Relaxed surfaces of IrCuTe2 (Pnnm)

Miller indices refer to the conventional cell with roughly a = 5.5 Å, b = 6.8 Å, c = 4.0 Å. A slab's termination, or an adsorbate's site, needn't be the most stable one. Unless it was free, the lattice is the bulk crystal's, which may come from another functional.

A (201) slab (20 Cu, 20 Ir and 40 Te atoms), relaxed in r2SCAN+rVV10 with the first 24 atoms held:
80
Lattice="10.1086 0 0 0 14.0376 0 0 0 25.67" pbc="T T F"
Te 5.211 2.329 11.604
Te 5.211 9.348 11.604
Cu 2.624 3.509 11.7
Ir 7.678 3.509 11.7
Cu 2.624 10.528 11.7
Ir 7.678 10.528 11.7
Te 0.037 4.69 11.796
Te 0.037 11.709 11.796
Te 1.975 1.181 12.739
Te 1.975 8.199 12.739
Ir 4.443 0 12.835
Cu 9.497 0 12.835
Ir 4.443 7.019 12.835
Cu 9.497 7.019 12.835
Te 6.91 5.838 12.931
Te 6.91 12.857 12.931
Te 8.849 2.329 13.874
Te 8.849 9.348 13.874
Ir 1.207 3.509 13.97
Cu 6.261 3.509 13.97
Ir 1.207 10.528 13.97
Cu 6.261 10.528 13.97
Te 3.674 4.69 14.066
Te 3.674 11.709 14.066
Te 6.406 0.415 6.937
Te 3.835 4.361 7.039
Te 3.228 11.786 7.443
Cu 5.306 2.379 7.844
Te 5.556 8.314 7.929
Te 0.113 13.271 8.13
Cu 4.256 0.033 8.242
Te 9.921 5.989 8.391
Cu 4.852 6.048 8.667
Te 2.24 1.917 8.823
Te 1.933 9.003 8.849
Ir 7.453 6.834 8.878
Cu 9.046 11.12 9.05
Ir 7.846 13.758 8.955
Cu 0.431 3.702 9.28
Te 6.774 4.323 9.273
Ir 4.266 10.157 9.298
Ir 1.471 11.475 9.514
Ir 4.067 3.661 9.62
Te 6.544 11.625 9.568
Te 8.923 1.792 10.034
Te 8.773 8.728 10.007
Cu 5.838 0.089 10.475
Ir 0.955 0.18 10.525
Ir 0.866 7.276 10.52
Te 3.359 13.057 10.562
Te 3.23 5.958 10.665
Cu 5.967 7.029 10.799
Cu 2.918 7.009 14.871
Te 5.655 8.079 15.005
Te 5.526 0.98 15.108
Ir 7.93 13.858 15.145
Ir 8.02 6.762 15.15
Cu 3.047 13.949 15.195
Te 10.071 12.246 15.636
Te 0.112 5.31 15.664
Te 2.341 2.413 16.102
Ir 4.818 10.376 16.05
Ir 7.414 2.562 16.156
Ir 4.619 3.88 16.372
Te 2.111 9.714 16.397
Cu 8.454 10.335 16.39
Cu 9.947 2.918 16.62
Ir 1.039 0.28 16.715
Te 6.952 5.034 16.821
Ir 1.432 7.203 16.792
Te 6.645 12.121 16.847
Cu 4.033 7.99 17.003
Te 9.072 8.048 17.279
Cu 4.629 14.004 17.428
Te 8.772 0.767 17.54
Te 3.329 5.724 17.741
Cu 3.579 11.658 17.826
Te 5.657 2.251 18.227
Te 5.05 9.677 18.631
Te 2.479 13.622 18.733

A (101) slab (16 Cu, 16 Ir and 32 Te atoms), relaxed in r2SCAN+rVV10:
64
Lattice="7.0188 0 0 0 13.7148 0 0 0 27.7049" pbc="T T F"
Te 6.249 8.284 6.946
Te 3.776 11.57 6.89
Te 5.456 0.762 7.914
Te 4.861 4.508 8.137
Cu 4.595 9.676 8.301
Cu 5.928 11.933 8.307
Ir 4.888 7.033 8.737
Ir 0.211 9.669 8.972
Ir 3.468 13.103 9.042
Cu 0.385 7.158 9.079
Ir 6.625 2.844 9.165
Te 2.631 8.481 9.501
Te 2.2 1.637 9.744
Te 1.153 11.952 9.691
Te 1.058 4.911 9.846
Cu 6.793 0.434 10.176
Cu 3.524 3.931 10.283
Cu 3.714 10.905 10.426
Te 4.632 6.346 11.218
Te 5.955 9.921 11.233
Te 4.533 13.369 11.428
Te 5.73 2.937 11.547
Ir 3.481 8.697 12.049
Ir 0.005 12.311 12.122
Ir 3.329 1.99 12.241
Ir 6.849 5.296 12.216
Te 1.029 7.652 12.914
Te 2.261 11.027 13.02
Te 2.171 4.215 13.119
Te 1.122 0.785 13.218
Cu 3.354 6.629 13.656
Cu 6.933 10.191 13.809
Cu 3.423 13.501 13.896
Cu 6.863 3.348 14.049
Te 4.631 9.193 14.487
Te 5.681 5.762 14.586
Te 5.77 12.665 14.685
Te 4.539 2.325 14.791
Ir 3.34 4.682 15.489
Ir 6.839 7.988 15.464
Ir 3.514 11.382 15.582
Ir 6.99 1.281 15.656
Te 2.221 7.041 16.158
Te 1.024 10.323 16.277
Te 2.445 0.057 16.472
Te 1.122 3.632 16.487
Cu 0.205 12.788 17.279
Cu 0.014 6.046 17.422
Cu 3.284 9.543 17.529
Te 4.568 5.067 17.858
Te 5.71 8.34 17.961
Te 4.662 11.741 18.014
Te 6.14 1.497 18.204
Ir 3.115 7.134 18.54
Cu 3.894 2.819 18.626
Ir 3.721 0.308 18.733
Ir 6.978 10.589 18.663
Ir 1.379 2.945 18.968
Cu 1.086 0.301 19.404
Cu 2.418 11.759 19.398
Te 1.351 5.47 19.568
Te 1.947 9.216 19.791
Te 2.74 1.694 20.759
Te 0.266 12.122 20.815
